Relaxed crystal structures

CsV2F6 (Imma), relaxed in PBE+U:
{"group": "Imma", "cell": {"a": 7.608, "b": 7.543, "c": 10.591}, "sites": [["Cs", "4e", 0, 0.25, 0.6237], ["V", "4a", 0, 0, 0], ["V", "4c", 0.25, 0.25, 0.25], ["F", "4e", 0, 0.25, 0.9221], ["F", "4e", 0, 0.25, 0.3144], ["F", "16j", 0.201, 0.0649, 0.1243]]}

TlV2F6 (C2/m), relaxed in r2SCAN+U:
{"group": "C2/m", "cell": {"a": 12.834, "b": 7.412, "c": 7.493, "beta": 125.52}, "sites": [["Tl", "4i", 0.3298, 0, 0.4909], ["V", "2a", 0, 0, 0], ["V", "2c", 0, 0, 0.5], ["V", "4e", 0.25, 0.25, 0], ["F", "4i", 0.068, 0, 0.3194], ["F", "4i", 0.3224, 0, 0.091], ["F", "8j", 0.1258, 0.1871, 0.6782], ["F", "8j", 0.1322, 0.1844, 0.0854]]}

CsV2F6 (P63/mmc), relaxed in r2SCAN+U:
{"group": "P6_3/mmc", "cell": {"a": 6.106, "c": 9.288}, "sites": [["Cs", "2a", 0, 0, 0], ["V", "4f", "1/3", "2/3", 0.6092], ["F", "6g", 0.5, 0, 0], ["F", "6h", 0.1892, 0.3784, 0.75]]}

V3F8 (C2/m), relaxed in r2SCAN+U:
{"group": "C2/m", "cell": {"a": 9.352, "b": 6.227, "c": 4.856, "beta": 91.89}, "sites": [["V", "2a", 0, 0, 0], ["V", "4f", 0.25, 0.25, 0.5], ["F", "4i", 0.1457, 0, 0.6869], ["F", "4i", 0.6494, 0, 0.6382], ["F", "8j", 0.1169, 0.2264, 0.1963]]}

V3F8 (C2/m), relaxed in r2SCANh:
{"group": "C2/m", "cell": {"a": 9.341, "b": 6.199, "c": 4.843, "beta": 91.87}, "sites": [["V", "2a", 0, 0, 0], ["V", "4f", 0.25, 0.25, 0.5], ["F", "4i", 0.1467, 0, 0.6866], ["F", "4i", 0.6502, 0, 0.6391], ["F", "8j", 0.1169, 0.227, 0.1991]]}
